Relaxed structures from a DFT study of H2 adsorbed on Al/Ni-terminated NiAl(110) precovered with 8.5 CH3 per nm²

They can include metastable forms and reference structures, such as a clean host or a free molecule. Learned potentials proposed many of the starting structures, and made any amorphous part.

A slab (Al32C8H24Ni32), relaxed in rev-vdW-DF2 with the first 32 atoms held:
96
Lattice="9.9787 0 0 -3.3262 9.408 0 0 0 22.5" pbc="T T F"
Ni 0 0 6
Al 2.495 0 6
Ni 4.989 0 6
Al 7.484 0 6
Al -0.832 2.352 6
Ni 1.663 2.352 6
Al 4.158 2.352 6
Ni 6.652 2.352 6
Ni -1.663 4.704 6
Al 0.832 4.704 6
Ni 3.326 4.704 6
Al 5.821 4.704 6
Al -2.495 7.056 6
Ni 0 7.056 6
Al 2.495 7.056 6
Ni 4.989 7.056 6
Al 0.832 1.176 8.037
Ni 3.326 1.176 8.037
Al 5.821 1.176 8.037
Ni 8.316 1.176 8.037
Ni 0 3.528 8.037
Al 2.495 3.528 8.037
Ni 4.989 3.528 8.037
Al 7.484 3.528 8.037
Al -0.832 5.88 8.037
Ni 1.663 5.88 8.037
Al 4.158 5.88 8.037
Ni 6.653 5.88 8.037
Ni -1.663 8.232 8.037
Al 0.832 8.232 8.037
Ni 3.326 8.232 8.037
Al 5.821 8.232 8.037
Al -0.816 2.341 9.963
Al 5.837 4.693 9.964
Al 2.51 7.045 9.964
Al -0.816 9.397 9.964
Ni 5.025 0.011 10.096
Al 4.174 2.341 10.106
Ni 6.654 2.315 10.096
Ni 1.699 2.363 10.096
Ni -1.628 4.715 10.096
Al 0.848 4.693 10.106
Ni 3.328 4.667 10.096
Al -2.479 7.045 10.106
Ni 0.001 7.019 10.096
Ni 5.025 7.067 10.096
Al 4.174 9.397 10.106
Ni 6.654 9.371 10.096
Ni 3.237 1.105 11.941
Ni 8.352 1.284 11.941
Ni -0.089 3.457 11.941
Ni 5.026 3.636 11.941
Ni 6.563 5.809 11.941
Ni 1.7 5.988 11.941
Ni 3.237 8.161 11.941
Ni -1.626 8.34 11.941
Al 0.802 1.197 12.009
Al 7.455 3.549 12.009
Al 4.128 5.901 12.009
Al 0.802 8.253 12.009
Al 5.829 1.17 12.308
Al 2.502 3.522 12.308
Al -0.824 5.875 12.308
Al 5.829 8.226 12.308
C -0.339 2.003 13.655
C 6.314 4.356 13.655
C 2.987 6.707 13.655
C -0.339 9.059 13.655
H 3.05 0.699 14.013
H 8.673 1.595 14.013
H -0.276 3.051 14.013
H 5.347 3.947 14.013
H 6.376 5.403 14.013
H 2.02 6.299 14.013
H 3.05 7.755 14.013
H -1.306 8.651 14.013
H 0.431 1.459 14.24
H 7.084 3.811 14.24
H 3.757 6.163 14.24
H 0.431 8.515 14.24
C 5.812 1.182 14.358
C 2.486 3.534 14.358
C -0.84 5.886 14.358
C 5.812 8.238 14.358
H 5.72 0.166 14.773
H 6.739 1.608 14.773
H 4.972 1.776 14.751
H 2.393 2.518 14.773
H 3.413 3.96 14.773
H 1.646 4.128 14.751
H -0.932 4.87 14.773
H 0.087 6.312 14.772
H -1.68 6.48 14.751
H 5.719 7.222 14.773
H 6.739 8.664 14.773
H 4.972 8.832 14.751

A slab (Al32C8H24Ni32), relaxed in rev-vdW-DF2 with the first 32 atoms held:
96
Lattice="9.9787 0 0 -3.3262 9.408 0 0 0 22.5" pbc="T T F"
Ni 0 0 6
Al 2.495 0 6
Ni 4.989 0 6
Al 7.484 0 6
Al -0.832 2.352 6
Ni 1.663 2.352 6
Al 4.158 2.352 6
Ni 6.652 2.352 6
Ni -1.663 4.704 6
Al 0.832 4.704 6
Ni 3.326 4.704 6
Al 5.821 4.704 6
Al -2.495 7.056 6
Ni 0 7.056 6
Al 2.495 7.056 6
Ni 4.989 7.056 6
Al 0.832 1.176 8.037
Ni 3.326 1.176 8.037
Al 5.821 1.176 8.037
Ni 8.316 1.176 8.037
Ni 0 3.528 8.037
Al 2.495 3.528 8.037
Ni 4.989 3.528 8.037
Al 7.484 3.528 8.037
Al -0.832 5.88 8.037
Ni 1.663 5.88 8.037
Al 4.158 5.88 8.037
Ni 6.653 5.88 8.037
Ni -1.663 8.232 8.037
Al 0.832 8.232 8.037
Ni 3.326 8.232 8.037
Al 5.821 8.232 8.037
Al 7.47 0.01 9.963
Al 4.144 2.362 9.963
Al 0.817 4.714 9.963
Al 7.47 7.066 9.963
Ni 0 0.036 10.096
Al 2.48 0.01 10.106
Ni 1.629 2.34 10.097
Ni 6.652 2.388 10.097
Al 9.132 2.362 10.106
Ni 3.327 4.74 10.096
Al 5.806 4.715 10.106
Ni 8.282 4.692 10.096
Ni 4.956 7.044 10.096
Ni 0.001 7.092 10.097
Al 2.48 7.066 10.105
Ni 1.63 9.396 10.097
Ni 8.28 1.067 11.941
Ni 3.418 1.245 11.942
Ni 4.954 3.418 11.941
Ni 0.091 3.598 11.941
Ni 1.629 5.771 11.941
Ni 6.745 5.951 11.941
Ni -1.697 8.122 11.941
Ni 3.418 8.3 11.941
Al 5.852 1.153 12.009
Al 2.526 3.506 12.009
Al -0.8 5.857 12.009
Al 5.853 8.211 12.009
Al 0.826 1.18 12.307
Al 7.478 3.532 12.308
Al 4.153 5.884 12.31
Al 0.826 8.235 12.309
C 6.993 0.348 13.655
C 3.667 2.699 13.656
C 0.341 5.049 13.655
C 6.994 7.406 13.656
H 7.959 0.757 14.015
H 3.604 1.652 14.015
H 4.634 3.108 14.012
H 0.28 4.001 14.014
H 1.309 5.458 14.012
H 6.93 6.358 14.014
H -2.018 7.813 14.014
H 3.605 8.707 14.012
H 6.221 0.891 14.238
H 2.898 3.246 14.239
H -0.428 5.593 14.24
H 6.224 7.952 14.238
C 0.843 1.17 14.357
C 7.493 3.521 14.359
C 4.169 5.874 14.361
C 0.842 8.222 14.359
H 1.675 0.563 14.748
H 1.69 7.636 14.749
H -0.089 0.757 14.775
H 0.95 2.184 14.772
H 8.336 2.93 14.751
H 6.569 3.09 14.774
H 7.581 4.536 14.775
H 5.006 5.274 14.753
H 3.24 5.455 14.778
H 4.271 6.89 14.774
H -0.079 7.784 14.775
H 0.925 9.238 14.778

A slab (Al32C8H24Ni32), relaxed in rev-vdW-DF2 with the first 32 atoms held:
96
Lattice="9.9787 0 0 -3.3262 9.408 0 0 0 22.5" pbc="T T F"
Ni 0 0 6
Al 2.495 0 6
Ni 4.989 0 6
Al 7.484 0 6
Al -0.832 2.352 6
Ni 1.663 2.352 6
Al 4.158 2.352 6
Ni 6.652 2.352 6
Ni -1.663 4.704 6
Al 0.832 4.704 6
Ni 3.326 4.704 6
Al 5.821 4.704 6
Al -2.495 7.056 6
Ni 0 7.056 6
Al 2.495 7.056 6
Ni 4.989 7.056 6
Al 0.832 1.176 8.037
Ni 3.326 1.176 8.037
Al 5.821 1.176 8.037
Ni 8.316 1.176 8.037
Ni 0 3.528 8.037
Al 2.495 3.528 8.037
Ni 4.989 3.528 8.037
Al 7.484 3.528 8.037
Al -0.832 5.88 8.037
Ni 1.663 5.88 8.037
Al 4.158 5.88 8.037
Ni 6.653 5.88 8.037
Ni -1.663 8.232 8.037
Al 0.832 8.232 8.037
Ni 3.326 8.232 8.037
Al 5.821 8.232 8.037
Al 7.476 0.005 9.973
Al 4.157 2.352 9.963
Al 0.817 4.714 9.957
Al 7.47 7.066 9.964
Ni 0.003 0.037 10.098
Al 2.495 0.006 10.105
Ni 4.99 0.005 10.12
Ni 1.622 2.306 10.069
Ni 6.648 2.349 10.12
Al 9.128 2.36 10.105
Al 5.816 4.702 10.105
Ni 8.277 4.688 10.093
Ni 3.356 4.758 10.069
Ni 4.955 7.041 10.099
Ni 0.002 7.098 10.093
Al 2.48 7.072 10.105
Ni 3.385 1.279 11.947
Ni 4.912 3.438 11.947
Al 2.485 3.535 11.899
Ni 0.077 3.6 11.937
Ni 1.621 5.783 11.938
Ni 6.735 5.945 11.939
Ni -1.697 8.133 11.939
Ni 8.269 1.077 11.952
Al -0.807 5.863 12.003
Al 5.856 8.208 11.995
Ni 3.404 8.309 11.953
Al 5.822 1.175 12.145
Al 0.835 1.196 12.318
Al 7.478 3.537 12.308
Al 4.14 5.87 12.317
Al 0.821 8.234 12.309
C 0.344 5.048 13.642
C 7.163 0.227 13.683
C 4.411 2.172 13.675
C 6.965 7.425 13.664
H 8.174 0.601 13.962
H 3.408 1.8 13.973
H 4.427 3.241 13.975
H 0.283 4 14.001
H 1.311 5.455 14.002
H 6.908 6.373 14.012
H -2.04 7.827 14.011
H 3.823 8.559 13.962
H -0.427 5.592 14.224
H 6.203 7.965 14.263
H 6.488 0.704 14.407
C 0.943 1.23 14.367
H 5.106 1.68 14.368
C 7.527 3.533 14.356
C 4.147 5.757 14.366
C 0.84 8.189 14.356
H 1.67 0.496 14.748
H 1.266 2.224 14.72
H 8.337 2.89 14.736
H 3.311 5.131 14.722
H 5.077 5.307 14.745
H 1.72 7.647 14.736
H 6.582 3.178 14.79
H 7.696 4.543 14.76
H -0.052 7.686 14.76
H 0.852 9.198 14.791
H -0.024 1.022 14.852
H 4.034 6.74 14.852

A slab (Al32C8H24Ni32), relaxed in rev-vdW-DF2 with the first 32 atoms held:
96
Lattice="9.9787 0 0 -3.3262 9.408 0 0 0 22.5" pbc="T T F"
Ni 0 0 6
Al 2.495 0 6
Ni 4.989 0 6
Al 7.484 0 6
Al -0.832 2.352 6
Ni 1.663 2.352 6
Al 4.158 2.352 6
Ni 6.652 2.352 6
Ni -1.663 4.704 6
Al 0.832 4.704 6
Ni 3.326 4.704 6
Al 5.821 4.704 6
Al -2.495 7.056 6
Ni 0 7.056 6
Al 2.495 7.056 6
Ni 4.989 7.056 6
Al 0.832 1.176 8.037
Ni 3.326 1.176 8.037
Al 5.821 1.176 8.037
Ni 8.316 1.176 8.037
Ni 0 3.528 8.037
Al 2.495 3.528 8.037
Ni 4.989 3.528 8.037
Al 7.484 3.528 8.037
Al -0.832 5.88 8.037
Ni 1.663 5.88 8.037
Al 4.158 5.88 8.037
Ni 6.653 5.88 8.037
Ni -1.663 8.232 8.037
Al 0.832 8.232 8.037
Ni 3.326 8.232 8.037
Al 5.821 8.232 8.037
Al -0.803 2.332 9.972
Al 4.186 2.332 9.972
Al -2.466 7.036 9.972
Al 2.523 7.036 9.972
Al 2.495 0 10.078
Al 7.485 -0.001 10.078
Ni 1.701 2.389 10.104
Ni 6.69 2.389 10.104
Al 0.832 4.704 10.079
Ni 3.304 4.656 10.104
Al 5.822 4.704 10.078
Ni 8.294 4.656 10.104
Ni 0.038 7.093 10.104
Ni 5.027 7.093 10.104
Ni 1.641 9.36 10.104
Ni 6.63 9.36 10.104
Ni 3.343 1.313 11.935
Ni 8.332 1.313 11.935
Ni -0.124 3.466 11.935
Ni 4.866 3.468 11.935
Ni 1.679 6.018 11.935
Ni 6.669 6.017 11.935
Ni -1.787 8.171 11.935
Ni 3.203 8.171 11.935
Al 0.882 1.141 12.035
Al 5.871 1.141 12.036
Al -0.781 5.845 12.036
Al 4.208 5.845 12.035
Al 2.361 3.623 12.373
Al 7.351 3.622 12.373
Al 0.698 8.327 12.373
Al 5.688 8.326 12.374
C -0.323 1.991 13.581
C 4.666 1.993 13.581
C -1.986 6.697 13.581
C 3.003 6.697 13.581
H 3.694 1.594 13.94
H 8.684 1.592 13.939
H -0.27 3.04 13.94
H 4.719 3.042 13.939
H 2.031 6.298 13.939
H 7.021 6.298 13.94
H -1.934 7.746 13.938
H 3.055 7.746 13.94
H 0.437 1.452 14.183
H 5.427 1.455 14.183
H -1.225 6.16 14.184
H 3.763 6.158 14.183
C 2.222 3.72 14.419
C 7.213 3.72 14.419
C 0.56 8.425 14.419
C 5.549 8.423 14.419
H 1.357 4.332 14.72
H 6.348 4.332 14.72
H -0.305 9.037 14.72
H 4.684 9.035 14.721
H 2.095 2.727 14.877
H 7.088 2.727 14.878
H 3.116 4.17 14.878
H 8.108 4.17 14.877
H 0.434 7.432 14.878
H 5.423 7.43 14.877
H 1.454 8.875 14.877
H 6.443 8.872 14.879

A slab (Al32C8H26Ni32), relaxed in rev-vdW-DF2 with the first 32 atoms held:
98
Lattice="9.9787 0 0 -3.3262 9.408 0 0 0 25" pbc="T T F"
Ni 0 0 6
Al 2.495 0 6
Ni 4.989 0 6
Al 7.484 0 6
Al -0.832 2.352 6
Ni 1.663 2.352 6
Al 4.158 2.352 6
Ni 6.652 2.352 6
Ni -1.663 4.704 6
Al 0.832 4.704 6
Ni 3.326 4.704 6
Al 5.821 4.704 6
Al -2.495 7.056 6
Ni 0 7.056 6
Al 2.495 7.056 6
Ni 4.989 7.056 6
Al 0.832 1.176 8.037
Ni 3.326 1.176 8.037
Al 5.821 1.176 8.037
Ni 8.316 1.176 8.037
Ni 0 3.528 8.037
Al 2.495 3.528 8.037
Ni 4.989 3.528 8.037
Al 7.484 3.528 8.037
Al -0.832 5.88 8.037
Ni 1.663 5.88 8.037
Al 4.158 5.88 8.037
Ni 6.653 5.88 8.037
Ni -1.663 8.232 8.037
Al 0.832 8.232 8.037
Ni 3.326 8.232 8.037
Al 5.821 8.232 8.037
Al 4.173 2.341 9.964
Al 0.847 4.694 9.964
Al -2.48 7.046 9.963
Al 4.173 9.398 9.963
Ni 0.035 0.012 10.097
Al -0.816 2.341 10.106
Ni 1.664 2.316 10.097
Ni 6.687 2.363 10.097
Ni 3.361 4.716 10.097
Al 5.836 4.693 10.106
Ni 8.316 4.668 10.096
Al 2.51 7.045 10.106
Ni 4.99 7.019 10.096
Ni 0.035 7.068 10.096
Al -0.816 9.397 10.106
Ni 1.664 9.372 10.097
Ni 8.225 1.106 11.941
Ni 3.362 1.285 11.941
Ni 4.898 3.458 11.941
Ni 0.036 3.637 11.941
Ni 1.573 5.81 11.941
Ni 6.688 5.989 11.941
Ni -1.754 8.163 11.941
Ni 3.362 8.341 11.941
Al 5.79 1.198 12.01
Al 2.464 3.55 12.009
Al -0.862 5.902 12.009
Al 5.79 8.254 12.008
Al 0.838 1.172 12.309
Al 7.49 3.524 12.307
Al 4.165 5.875 12.309
Al 0.838 8.228 12.308
C 4.649 2.006 13.655
C 1.323 4.357 13.656
C -2.004 6.71 13.656
C 4.65 9.059 13.654
H 8.039 0.699 14.014
H 3.682 1.597 14.014
H 4.712 3.054 14.013
H 0.356 3.948 14.014
H 1.386 5.405 14.014
H 7.008 6.301 14.014
H -1.941 7.757 14.014
H 3.684 8.651 14.013
H 5.419 1.461 14.239
H 2.093 3.812 14.239
H -1.233 6.165 14.238
H 5.421 8.515 14.237
C 0.819 1.184 14.36
C 7.477 3.536 14.357
C 4.148 5.888 14.36
C 0.823 8.238 14.358
H 0.726 0.168 14.776
H 1.745 1.611 14.776
H -0.022 1.778 14.751
H 7.392 2.518 14.768
H 8.4 3.968 14.772
H 6.632 4.123 14.752
H 4.054 4.873 14.776
H 5.074 6.315 14.775
H 3.307 6.483 14.751
H 0.725 7.223 14.774
H 1.754 8.659 14.769
H -0.013 8.838 14.752
H 6.244 0.489 16.832
H 6.658 1.117 16.83

A slab (Al32C8H26Ni32), relaxed in rev-vdW-DF2 with the first 32 atoms held:
98
Lattice="9.9787 0 0 -3.3262 9.408 0 0 0 25" pbc="T T F"
Ni 0 0 6
Al 2.495 0 6
Ni 4.989 0 6
Al 7.484 0 6
Al -0.832 2.352 6
Ni 1.663 2.352 6
Al 4.158 2.352 6
Ni 6.652 2.352 6
Ni -1.663 4.704 6
Al 0.832 4.704 6
Ni 3.326 4.704 6
Al 5.821 4.704 6
Al -2.495 7.056 6
Ni 0 7.056 6
Al 2.495 7.056 6
Ni 4.989 7.056 6
Al 0.832 1.176 8.037
Ni 3.326 1.176 8.037
Al 5.821 1.176 8.037
Ni 8.316 1.176 8.037
Ni 0 3.528 8.037
Al 2.495 3.528 8.037
Ni 4.989 3.528 8.037
Al 7.484 3.528 8.037
Al -0.832 5.88 8.037
Ni 1.663 5.88 8.037
Al 4.158 5.88 8.037
Ni 6.653 5.88 8.037
Ni -1.663 8.232 8.037
Al 0.832 8.232 8.037
Ni 3.326 8.232 8.037
Al 5.821 8.232 8.037
Al 4.173 2.341 9.964
Al 0.846 4.694 9.964
Al -2.48 7.046 9.963
Al 4.173 9.398 9.963
Ni 0.035 0.012 10.096
Al -0.816 2.341 10.106
Ni 1.664 2.316 10.097
Ni 6.687 2.364 10.097
Ni 3.361 4.716 10.097
Al 5.836 4.693 10.106
Ni 8.316 4.668 10.096
Al 2.51 7.045 10.106
Ni 4.99 7.02 10.096
Ni 0.035 7.068 10.096
Al -0.816 9.397 10.106
Ni 1.664 9.372 10.097
Ni 8.225 1.106 11.941
Ni 3.362 1.285 11.941
Ni 4.898 3.458 11.941
Ni 0.036 3.637 11.941
Ni 1.573 5.81 11.941
Ni 6.688 5.99 11.941
Ni -1.754 8.162 11.941
Ni 3.362 8.341 11.941
Al 5.791 1.198 12.01
Al 2.464 3.55 12.009
Al -0.862 5.902 12.009
Al 5.791 8.254 12.009
Al 0.838 1.171 12.309
Al 7.491 3.524 12.307
Al 4.165 5.875 12.309
Al 0.838 8.228 12.308
C 4.649 2.006 13.655
C 1.323 4.357 13.656
C -2.003 6.71 13.655
C 4.65 9.06 13.654
H 8.039 0.699 14.014
H 3.682 1.597 14.014
H 4.712 3.054 14.013
H 0.356 3.948 14.014
H 1.386 5.405 14.014
H 7.009 6.3 14.014
H -1.94 7.758 14.013
H 3.683 8.651 14.013
H 5.419 1.462 14.239
H 2.094 3.812 14.239
H -1.232 6.165 14.238
H 5.42 8.514 14.238
C 0.821 1.183 14.36
C 7.476 3.536 14.357
C 4.148 5.888 14.36
C 0.823 8.239 14.359
H 0.725 0.168 14.775
H 1.748 1.608 14.775
H -0.019 1.779 14.751
H 7.394 2.518 14.768
H 8.399 3.97 14.772
H 6.63 4.121 14.751
H 4.055 4.872 14.776
H 5.074 6.315 14.775
H 3.307 6.482 14.751
H 0.729 7.223 14.774
H 1.752 8.663 14.77
H -0.015 8.835 14.753
H 6.289 0.497 16.849
H 6.627 1.168 16.846

A slab (Al32C8H26Ni32), relaxed in rev-vdW-DF2 with the first 32 atoms held:
98
Lattice="9.9787 0 0 -3.3262 9.408 0 0 0 25" pbc="T T F"
Ni 0 0 6
Al 2.495 0 6
Ni 4.989 0 6
Al 7.484 0 6
Al -0.832 2.352 6
Ni 1.663 2.352 6
Al 4.158 2.352 6
Ni 6.652 2.352 6
Ni -1.663 4.704 6
Al 0.832 4.704 6
Ni 3.326 4.704 6
Al 5.821 4.704 6
Al -2.495 7.056 6
Ni 0 7.056 6
Al 2.495 7.056 6
Ni 4.989 7.056 6
Al 0.832 1.176 8.037
Ni 3.326 1.176 8.037
Al 5.821 1.176 8.037
Ni 8.316 1.176 8.037
Ni 0 3.528 8.037
Al 2.495 3.528 8.037
Ni 4.989 3.528 8.037
Al 7.484 3.528 8.037
Al -0.832 5.88 8.037
Ni 1.663 5.88 8.037
Al 4.158 5.88 8.037
Ni 6.653 5.88 8.037
Ni -1.663 8.232 8.037
Al 0.832 8.232 8.037
Ni 3.326 8.232 8.037
Al 5.821 8.232 8.037
Al -0.816 2.341 9.964
Al 5.836 4.693 9.964
Al 2.51 7.045 9.963
Al -0.816 9.398 9.963
Ni 5.024 0.012 10.096
Al 4.173 2.341 10.106
Ni 6.653 2.316 10.097
Ni 1.698 2.363 10.096
Ni -1.628 4.715 10.097
Al 0.847 4.693 10.106
Ni 3.327 4.668 10.096
Al -2.479 7.045 10.106
Ni 0.001 7.019 10.096
Ni 5.024 7.068 10.096
Al 4.174 9.397 10.106
Ni 6.653 9.372 10.097
Ni 3.236 1.106 11.94
Ni 8.352 1.285 11.941
Ni -0.091 3.458 11.941
Ni 5.025 3.636 11.941
Ni 6.562 5.81 11.941
Ni 1.699 5.989 11.94
Ni 3.236 8.162 11.941
Ni -1.627 8.341 11.94
Al 0.801 1.198 12.01
Al 7.454 3.549 12.009
Al 4.127 5.902 12.009
Al 0.802 8.253 12.008
Al 5.828 1.171 12.309
Al 2.502 3.524 12.308
Al -0.824 5.875 12.309
Al 5.827 8.227 12.307
C -0.34 2.005 13.656
C 6.313 4.356 13.656
C 2.986 6.709 13.655
C -0.338 9.059 13.652
H 3.051 0.698 14.012
H 8.672 1.596 14.014
H -0.277 3.053 14.014
H 5.346 3.947 14.014
H 6.376 5.404 14.014
H 2.02 6.3 14.013
H 3.049 7.757 14.014
H -1.304 8.651 14.012
H 0.43 1.461 14.24
H 7.083 3.812 14.239
H 3.757 6.164 14.238
H 0.432 8.514 14.236
C 5.809 1.183 14.36
C 2.487 3.535 14.358
C -0.84 5.887 14.359
C 5.813 8.238 14.358
H 5.715 0.168 14.775
H 6.736 1.609 14.776
H 4.969 1.778 14.75
H 2.399 2.518 14.77
H 3.412 3.965 14.773
H 1.644 4.124 14.752
H -0.933 4.872 14.775
H 0.086 6.314 14.774
H -1.681 6.481 14.751
H 5.717 7.222 14.773
H 6.743 8.66 14.768
H 4.976 8.836 14.752
H 1.326 0.362 16.828
H 1.797 0.948 16.833

A slab (Al32C8H26Ni32), relaxed in rev-vdW-DF2 with the first 32 atoms held:
98
Lattice="9.9787 0 0 -3.3262 9.408 0 0 0 25" pbc="T T F"
Ni 0 0 6
Al 2.495 0 6
Ni 4.989 0 6
Al 7.484 0 6
Al -0.832 2.352 6
Ni 1.663 2.352 6
Al 4.158 2.352 6
Ni 6.652 2.352 6
Ni -1.663 4.704 6
Al 0.832 4.704 6
Ni 3.326 4.704 6
Al 5.821 4.704 6
Al -2.495 7.056 6
Ni 0 7.056 6
Al 2.495 7.056 6
Ni 4.989 7.056 6
Al 0.832 1.176 8.037
Ni 3.326 1.176 8.037
Al 5.821 1.176 8.037
Ni 8.316 1.176 8.037
Ni 0 3.528 8.037
Al 2.495 3.528 8.037
Ni 4.989 3.528 8.037
Al 7.484 3.528 8.037
Al -0.832 5.88 8.037
Ni 1.663 5.88 8.037
Al 4.158 5.88 8.037
Ni 6.653 5.88 8.037
Ni -1.663 8.232 8.037
Al 0.832 8.232 8.037
Ni 3.326 8.232 8.037
Al 5.821 8.232 8.037
Al 4.172 2.342 9.964
Al 0.846 4.694 9.964
Al -2.48 7.046 9.964
Al 4.172 9.398 9.963
Ni 0.034 0.012 10.096
Al -0.817 2.341 10.106
Ni 1.663 2.316 10.097
Ni 6.687 2.364 10.096
Ni 3.36 4.716 10.097
Al 5.836 4.694 10.106
Ni 8.316 4.668 10.097
Al 2.51 7.045 10.106
Ni 4.99 7.02 10.096
Ni 0.034 7.068 10.097
Al -0.817 9.397 10.106
Ni 1.663 9.372 10.096
Ni 8.224 1.107 11.941
Ni 3.361 1.285 11.941
Ni 4.898 3.459 11.941
Ni 0.035 3.637 11.941
Ni 1.571 5.811 11.941
Ni 6.688 5.989 11.941
Ni -1.754 8.162 11.941
Ni 3.361 8.341 11.941
Al 5.79 1.198 12.009
Al 2.463 3.55 12.01
Al -0.863 5.902 12.009
Al 5.79 8.254 12.009
Al 0.837 1.172 12.307
Al 7.49 3.524 12.309
Al 4.164 5.876 12.307
Al 0.838 8.228 12.309
C 4.649 2.005 13.654
C 1.321 4.358 13.655
C -2.004 6.709 13.656
C 4.648 9.062 13.655
H 8.038 0.701 14.014
H 3.683 1.597 14.014
H 4.712 3.052 14.013
H 0.354 3.949 14.013
H 1.384 5.405 14.013
H 7.008 6.301 14.014
H -1.941 7.757 14.014
H 3.681 8.653 14.014
H 5.42 1.46 14.237
H 2.091 3.813 14.239
H -1.233 6.165 14.239
H 5.419 8.517 14.238
C 0.821 1.182 14.358
C 7.472 3.536 14.36
C 4.149 5.888 14.358
C 0.821 8.241 14.36
H 0.722 0.167 14.773
H 1.753 1.601 14.769
H -0.013 1.783 14.752
H 7.378 2.52 14.776
H 8.398 3.962 14.776
H 6.631 4.131 14.751
H 4.062 4.87 14.769
H 5.073 6.319 14.773
H 3.304 6.476 14.752
H 0.729 7.225 14.776
H 1.747 8.668 14.775
H -0.02 8.834 14.751
H 2.839 2.811 16.84
H 3.315 3.393 16.833

A slab (Al32C8H26Ni32), relaxed in rev-vdW-DF2 with the first 32 atoms held:
98
Lattice="9.9787 0 0 -3.3262 9.408 0 0 0 25" pbc="T T F"
Ni 0 0 6
Al 2.495 0 6
Ni 4.989 0 6
Al 7.484 0 6
Al -0.832 2.352 6
Ni 1.663 2.352 6
Al 4.158 2.352 6
Ni 6.652 2.352 6
Ni -1.663 4.704 6
Al 0.832 4.704 6
Ni 3.326 4.704 6
Al 5.821 4.704 6
Al -2.495 7.056 6
Ni 0 7.056 6
Al 2.495 7.056 6
Ni 4.989 7.056 6
Al 0.832 1.176 8.037
Ni 3.326 1.176 8.037
Al 5.821 1.176 8.037
Ni 8.316 1.176 8.037
Ni 0 3.528 8.037
Al 2.495 3.528 8.037
Ni 4.989 3.528 8.037
Al 7.484 3.528 8.037
Al -0.832 5.88 8.037
Ni 1.663 5.88 8.037
Al 4.158 5.88 8.037
Ni 6.653 5.88 8.037
Ni -1.663 8.232 8.037
Al 0.832 8.232 8.037
Ni 3.326 8.232 8.037
Al 5.821 8.232 8.037
Al 4.173 2.341 9.964
Al 0.846 4.694 9.964
Al -2.48 7.046 9.963
Al 4.173 9.398 9.963
Ni 0.035 0.012 10.096
Al -0.816 2.341 10.106
Ni 1.664 2.316 10.097
Ni 6.687 2.364 10.097
Ni 3.361 4.715 10.097
Al 5.836 4.693 10.106
Ni 8.316 4.668 10.097
Al 2.51 7.045 10.106
Ni 4.99 7.019 10.096
Ni 0.035 7.068 10.097
Al -0.816 9.397 10.106
Ni 1.664 9.372 10.097
Ni 8.225 1.106 11.941
Ni 3.362 1.285 11.942
Ni 4.899 3.458 11.942
Ni 0.036 3.637 11.941
Ni 1.573 5.81 11.941
Ni 6.688 5.989 11.941
Ni -1.754 8.162 11.941
Ni 3.362 8.34 11.941
Al 5.791 1.197 12.01
Al 2.465 3.549 12.01
Al -0.862 5.902 12.009
Al 5.791 8.253 12.008
Al 0.839 1.171 12.309
Al 7.491 3.523 12.308
Al 4.165 5.875 12.309
Al 0.838 8.227 12.308
C 4.65 2.004 13.657
C 1.323 4.357 13.656
C -2.004 6.709 13.655
C 4.651 9.06 13.654
H 8.04 0.7 14.012
H 3.684 1.595 14.015
H 4.714 3.052 14.015
H 0.356 3.947 14.014
H 1.386 5.404 14.015
H 7.008 6.3 14.013
H -1.941 7.757 14.013
H 3.684 8.652 14.013
H 5.421 1.459 14.239
H 2.094 3.812 14.239
H -1.234 6.164 14.238
H 5.422 8.515 14.237
C 0.82 1.183 14.36
C 7.476 3.537 14.358
C 4.148 5.889 14.36
C 0.82 8.237 14.358
H -0.018 8.835 14.749
H 0.728 0.167 14.775
H 1.746 1.609 14.776
H -0.021 1.777 14.752
H 7.386 2.522 14.775
H 8.402 3.966 14.773
H 6.634 4.129 14.75
H 4.054 4.873 14.776
H 5.075 6.314 14.775
H 3.308 6.484 14.752
H 0.722 7.221 14.772
H 1.748 8.658 14.774
H 6.999 0.373 16.722
H 6.361 0.713 16.928
